Relaxed structures: P21/c BaO2H2(001) on P63mc PbI2(0001) [4H polytype]

2 cells of BaO2H2(001) on 6 of PbI2(0001), with [010] along [1-100]; the film is strained by +2.3% and +1.6% in the plane and −1.3% along its normal. The learned potential PET-MAD placed the film on the substrate, for up to three pairs of terminations. DFT then relaxed up to 6 Å on each side of the interface, with the rest of the substrate held and the rest of the film rigid, and the same atoms of each slab alone.

The interface (32 Ba, 64 H, 48 I, 64 O and 24 Pb atoms), relaxed in r2SCAN+rVV10:
232
Lattice="0 7.915 0 -13.7091 0 0 0 0 60.48" pbc="T T F"
I -9.142 2.634 7.929
I -4.572 2.634 7.929
I -0.002 2.634 7.929
I -11.427 6.591 7.929
I -6.857 6.591 7.929
I -2.287 6.591 7.929
Pb -11.425 1.314 9.814
Pb -6.855 1.314 9.814
Pb -2.286 1.314 9.814
Pb -9.14 5.272 9.814
Pb -4.57 5.272 9.814
Pb -0.001 5.272 9.814
I -11.428 3.953 11.691
I -6.858 3.953 11.691
I -2.289 3.953 11.691
I -9.143 7.91 11.691
I -4.574 7.91 11.691
I -0.004 7.91 11.691
I -11.424 1.319 15.02
I -6.855 1.319 15.02
I -2.285 1.319 15.02
I -9.139 5.277 15.02
I -4.57 5.277 15.02
I 0 5.277 15.02
Pb -9.139 2.638 16.902
Pb -4.57 2.638 16.902
Pb 0 2.638 16.902
Pb -11.424 6.596 16.902
Pb -6.855 6.596 16.902
Pb -2.285 6.596 16.902
I -9.139 0 18.782
I -4.57 0 18.782
I 0 0 18.782
I -11.424 3.957 18.782
I -6.855 3.957 18.782
I -2.285 3.957 18.782
I -9.139 2.638 22.081
I -4.57 2.638 22.081
I 0 2.638 22.081
I -11.424 6.596 22.081
I -6.855 6.596 22.081
I -2.285 6.596 22.081
Pb -11.424 1.319 23.963
Pb -6.855 1.319 23.963
Pb -2.285 1.319 23.963
Pb -9.139 5.277 23.963
Pb -4.57 5.277 23.963
Pb 0 5.277 23.963
I -9.139 0 25.843
I -4.57 0 25.843
I 0 0 25.843
I -11.424 3.957 25.843
I -6.855 3.957 25.843
I -2.285 3.957 25.843
I -2.252 1.362 29.141
I -11.373 1.331 29.167
I -6.872 1.289 29.183
I -9.115 5.248 29.218
I -13.634 5.276 29.154
I -4.59 5.283 29.176
Pb -13.663 2.622 31.013
Pb -4.574 2.609 31.002
Pb -2.232 6.577 30.968
Pb -9.112 2.623 31.134
Pb -6.875 6.607 31.108
Pb -11.371 6.662 31.096
I -2.27 3.957 32.846
I -11.398 4.007 32.948
I -4.496 7.872 32.887
I -0.009 7.907 32.926
I -6.826 3.938 32.973
I -9.119 7.909 33.036
Ba -12.202 1.831 35.915
Ba -5.399 1.888 35.935
H -8.819 1.642 36.014
H -2.01 1.641 36.043
O -2.857 2.131 36.087
O -9.65 2.16 36.057
H -10.118 7.882 36.133
H -3.298 7.882 36.163
O -7.333 0.442 36.297
O -13.309 4.242 36.419
O -0.478 0.513 36.457
O -6.46 4.305 36.498
Ba -2.179 4.614 36.541
Ba -9.044 4.65 36.473
O -10.705 7.271 36.599
O -3.82 7.24 36.664
H -7.907 7.714 36.739
H -1.058 7.747 36.83
H -12.458 4.427 36.856
H -5.61 4.428 36.961
H -2.533 6.849 37.721
H -9.414 6.865 37.702
H -7.214 3.635 38.17
H -0.337 3.576 38.175
O -11.037 4.497 38.216
O -1.706 6.629 38.221
O -8.582 6.652 38.191
O -4.207 4.469 38.259
Ba -12.696 6.728 38.293
Ba -5.851 6.737 38.282
H -13.123 1.812 38.443
H -11.418 3.624 38.405
O -12.166 1.689 38.537
O -5.354 1.666 38.534
H -6.301 1.874 38.478
H -4.571 3.59 38.452
O -7.876 3.332 38.818
O -1.031 3.347 38.818
Ba -9.526 1.275 38.963
Ba -2.673 1.258 38.959
Ba -9.261 5.225 40.318
Ba -2.413 5.222 40.332
O -11.001 7.247 40.473
O -4.145 7.248 40.474
O -13.457 5.579 40.813
O -6.602 5.579 40.813
H -7.455 7.434 40.802
H -0.6 7.434 40.802
Ba -12.958 2.844 40.943
Ba -6.103 2.844 40.943
H -12.584 6 40.861
H -5.729 6 40.861
O -7.725 0.444 40.95
O -0.871 0.444 40.95
O -10.218 2.78 41.142
O -3.363 2.78 41.142
H -11.575 7.731 41.095
H -4.72 7.731 41.095
H -9.435 2.883 41.733
H -2.58 2.883 41.733
H -13.234 0.52 42.098
H -6.379 0.52 42.098
O -12.45 0.623 42.687
O -5.595 0.623 42.687
H -11.089 3.587 42.737
H -4.235 3.587 42.737
Ba -9.71 0.56 42.892
Ba -2.855 0.56 42.892
O -8.091 2.959 42.882
O -1.237 2.959 42.882
H -8.363 3.884 43.029
H -1.508 3.884 43.029
H -10.08 5.315 42.973
H -3.225 5.315 42.973
O -9.209 5.742 43.019
O -2.355 5.742 43.019
O -11.636 4.091 43.366
O -4.782 4.091 43.366
Ba -13.397 6.083 43.574
Ba -6.542 6.083 43.574
Ba -13.106 2.127 44.82
Ba -6.251 2.127 44.82
O -8.015 0.137 45.033
O -1.16 0.137 45.033
H -9.567 1.359 45.426
H -2.712 1.359 45.426
O -10.438 1.783 45.378
O -3.584 1.783 45.378
H -11.288 7.843 45.365
H -4.434 7.843 45.365
Ba -9.941 4.515 45.507
Ba -3.086 4.515 45.507
O -11.562 6.92 45.516
O -4.707 6.92 45.516
O -7.2 4.584 45.707
O -0.346 4.584 45.707
H -8.561 7.541 45.658
H -1.707 7.541 45.658
H -13.272 4.479 46.299
H -6.417 4.479 46.299
H -10.217 6.84 46.66
H -3.363 6.84 46.66
H -8.074 3.777 47.307
H -1.219 3.777 47.307
O -9.434 6.736 47.251
O -2.58 6.736 47.251
O -11.929 4.405 47.444
O -5.074 4.405 47.444
H -7.062 2.047 47.533
H -0.207 2.047 47.533
Ba -13.55 6.803 47.457
Ba -6.695 6.803 47.457
O -13.046 1.619 47.582
O -6.191 1.619 47.582
H -12.193 3.479 47.594
H -5.338 3.479 47.594
O -8.654 3.285 47.915
O -1.799 3.285 47.915
Ba -10.387 1.263 48.081
Ba -3.532 1.263 48.081
Ba -10.125 5.22 49.44
Ba -3.271 5.22 49.44
O -11.765 7.295 49.574
O -4.91 7.295 49.574
O -7.486 5.628 49.885
O -0.632 5.628 49.885
H -13.382 5.734 49.968
H -6.527 5.734 49.968
H -8.228 7.579 49.995
H -1.374 7.579 49.995
Ba -6.97 2.776 50.104
Ba -0.115 2.776 50.104
O -8.593 0.545 50.177
O -1.738 0.545 50.177
O -11.102 2.678 50.18
O -4.248 2.678 50.18
H -12.447 7.537 50.222
H -5.593 7.537 50.222
H -10.278 2.897 50.689
H -3.424 2.897 50.689
H -7.16 0.492 51.58
H -0.305 0.492 51.58
H -11.772 3.756 51.618
H -4.917 3.756 51.618
O -9.017 3.22 51.774
O -2.163 3.22 51.774
Ba -10.608 0.694 51.917
Ba -3.753 0.694 51.917
O -13.18 0.264 52.024
O -6.325 0.264 52.024
O -12.396 4.383 52.01
O -5.541 4.383 52.01
H -9.512 3.889 52.266
H -2.658 3.889 52.266
O -9.972 6.106 52.297
O -3.118 6.106 52.297
H -10.802 5.602 52.391
H -3.948 5.602 52.391
Ba -7.424 5.812 52.528
Ba -0.57 5.812 52.528

The strained slab of P21/c BaO2H2(001) alone (32 Ba, 64 H and 64 O atoms), relaxed in r2SCAN+rVV10:
160
Lattice="0 7.915 0 -13.7091 0 0 0 0 30.24" pbc="T T F"
H -13.064 5.535 6.594
Ba -5.371 1.798 6.994
H -9.104 1.562 7.122
O -13.536 4.887 7.128
H -10.436 7.574 7.145
H -1.975 1.748 7.223
O -2.847 2.188 7.215
O -9.922 2.073 7.254
H -3.287 7.911 7.279
Ba -12.41 2.529 7.388
O -6.395 4.205 7.524
O -7.374 0.556 7.608
Ba -2.394 4.743 7.612
Ba -8.993 4.504 7.684
O -10.597 6.771 7.656
O -3.874 7.28 7.719
O -0.367 0.745 7.805
H -7.957 7.742 7.851
H -0.941 7.91 8.015
H -5.608 4.397 8.062
H -9.347 6.746 8.781
H -2.545 6.928 8.842
Ba -12.648 6.599 9.336
O -1.726 6.688 9.332
H -7.158 3.559 9.359
O -11.128 4.304 9.395
O -8.56 6.573 9.363
H -6.252 1.834 9.546
O -4.268 4.523 9.477
Ba -5.865 6.777 9.452
H -13.071 1.405 9.62
O -5.294 1.704 9.634
H -4.612 3.621 9.59
H -0.216 3.908 9.555
O -12.137 1.571 9.821
H -11.364 3.444 9.769
O -1.041 3.478 9.806
O -7.879 3.308 9.961
Ba -9.495 1.18 10.087
Ba -2.622 1.321 10.08
Ba -9.265 5.192 11.475
Ba -2.421 5.256 11.459
O -4.134 7.269 11.591
O -10.982 7.184 11.661
H -7.449 7.418 11.941
H -0.594 7.418 11.941
O -13.45 5.562 11.952
O -6.596 5.562 11.952
H -12.577 5.983 12
H -5.723 5.983 12
O -7.719 0.427 12.089
O -0.864 0.427 12.089
Ba -12.951 2.827 12.082
Ba -6.097 2.827 12.082
H -11.568 7.715 12.234
H -4.714 7.715 12.234
O -10.212 2.763 12.281
O -3.357 2.763 12.281
H -9.428 2.866 12.872
H -2.574 2.866 12.872
H -13.227 0.503 13.237
H -6.373 0.503 13.237
O -12.443 0.606 13.826
O -5.589 0.606 13.826
H -11.083 3.57 13.876
H -4.228 3.57 13.876
Ba -9.703 0.543 14.03
Ba -2.849 0.543 14.03
O -8.085 2.943 14.021
O -1.23 2.943 14.021
H -10.073 5.298 14.112
H -3.219 5.298 14.112
H -8.357 3.867 14.168
H -1.502 3.867 14.168
O -9.203 5.725 14.157
O -2.348 5.725 14.157
O -11.63 4.074 14.505
O -4.776 4.074 14.505
Ba -13.39 6.066 14.713
Ba -6.536 6.066 14.713
Ba -13.1 2.11 15.959
Ba -6.245 2.11 15.959
O -8.008 0.12 16.172
O -1.153 0.12 16.172
O -10.432 1.767 16.517
O -3.577 1.767 16.517
H -11.282 7.827 16.504
H -4.427 7.827 16.504
H -9.56 1.342 16.565
H -2.706 1.342 16.565
Ba -9.934 4.498 16.646
Ba -3.08 4.498 16.646
O -11.555 6.904 16.655
O -4.701 6.904 16.655
O -7.194 4.568 16.846
O -0.339 4.568 16.846
H -8.555 7.524 16.797
H -1.7 7.524 16.797
H -13.266 4.462 17.438
H -6.411 4.462 17.438
H -10.211 6.823 17.798
H -3.356 6.823 17.798
H -8.067 3.76 18.446
H -1.213 3.76 18.446
O -9.428 6.719 18.39
O -2.573 6.719 18.39
O -11.922 4.388 18.583
O -5.068 4.388 18.583
Ba -13.544 6.786 18.596
Ba -6.689 6.786 18.596
O -13.04 1.602 18.721
O -6.185 1.602 18.721
H -7.055 2.03 18.672
H -0.201 2.03 18.672
H -12.187 3.462 18.733
H -5.332 3.462 18.733
O -8.648 3.268 19.053
O -1.793 3.268 19.053
Ba -10.38 1.246 19.22
Ba -3.526 1.246 19.22
Ba -10.119 5.204 20.579
Ba -3.264 5.204 20.579
O -11.758 7.278 20.713
O -4.904 7.278 20.713
O -7.48 5.612 21.024
O -0.625 5.612 21.024
H -13.375 5.717 21.107
H -6.521 5.717 21.107
H -8.222 7.562 21.134
H -1.367 7.562 21.134
Ba -6.963 2.76 21.243
Ba -0.109 2.76 21.243
O -8.587 0.528 21.315
O -1.732 0.528 21.315
O -11.096 2.661 21.319
O -4.241 2.661 21.319
H -12.441 7.521 21.361
H -5.586 7.521 21.361
H -10.272 2.88 21.828
H -3.417 2.88 21.828
H -7.153 0.475 22.719
H -0.299 0.475 22.719
H -11.765 3.74 22.757
H -4.911 3.74 22.757
O -9.011 3.203 22.913
O -2.156 3.203 22.913
Ba -10.601 0.677 23.056
Ba -3.747 0.677 23.056
O -12.389 4.366 23.149
O -5.535 4.366 23.149
O -13.173 0.247 23.163
O -6.319 0.247 23.163
H -9.506 3.873 23.404
H -2.651 3.873 23.404
O -9.966 6.089 23.435
O -3.111 6.089 23.435
H -10.796 5.585 23.53
H -3.941 5.585 23.53
Ba -7.418 5.795 23.667
Ba -0.563 5.795 23.667
